Relaxed surfaces of TbIBr2 (C2/m)

Miller indices refer to the conventional cell with roughly a = 7.3 Å, b = 13.1 Å, c = 7.5 Å, beta = 108.3°. A slab's termination, or an adsorbate's site, needn't be the most stable one. Unless it was free, the lattice is the bulk crystal's, which may come from another functional.

A (001) slab (8 Br, 4 I and 4 Tb atoms), relaxed in r2SCAN+rVV10:
16
Lattice="7.0894 0 0 3.5447 6.4405 0 0 0 25.5316" pbc="T T F"
I 3.985 0 7.688
Br 7.443 2.319 7.873
Br 3.899 4.121 7.873
Tb 5.14 2.17 9.463
Tb 8.684 4.27 9.463
Br 2.845 2.332 11.064
Br 6.39 4.108 11.064
I 6.271 0 11.246
I 2.014 0 14.286
Br 5.439 2.332 14.467
Br 8.984 4.108 14.467
Tb 3.145 2.17 16.068
Tb 6.689 4.27 16.068
Br 7.93 2.319 17.659
Br 4.386 4.121 17.659
I 4.3 0 17.844

A (001) slab (12 Br, 6 I and 6 Tb atoms), relaxed in r2SCAN+rVV10 with the first 8 atoms held:
24
Lattice="7.0894 0 0 3.5447 6.4405 0 0 0 32.1243" pbc="T T F"
I 2.01 0 14.283
Br 5.461 2.32 14.459
Br 9.005 4.121 14.459
Tb 3.16 2.171 16.062
Tb 6.705 4.27 16.062
Br 7.948 2.32 17.666
Br 4.404 4.121 17.666
I 4.31 0 17.842
I 3.985 0 7.688
Br 7.443 2.319 7.873
Br 3.899 4.121 7.873
Tb 5.14 2.17 9.463
Tb 8.684 4.27 9.463
Br 2.845 2.332 11.064
Br 6.39 4.108 11.064
I 6.271 0 11.246
I 0.049 0 20.879
Br 3.474 2.332 21.06
Br 7.019 4.108 21.06
Tb 8.269 2.17 22.661
Tb 4.725 4.27 22.661
Br 5.966 2.319 24.252
Br 2.421 4.121 24.252
I 2.335 0 24.437
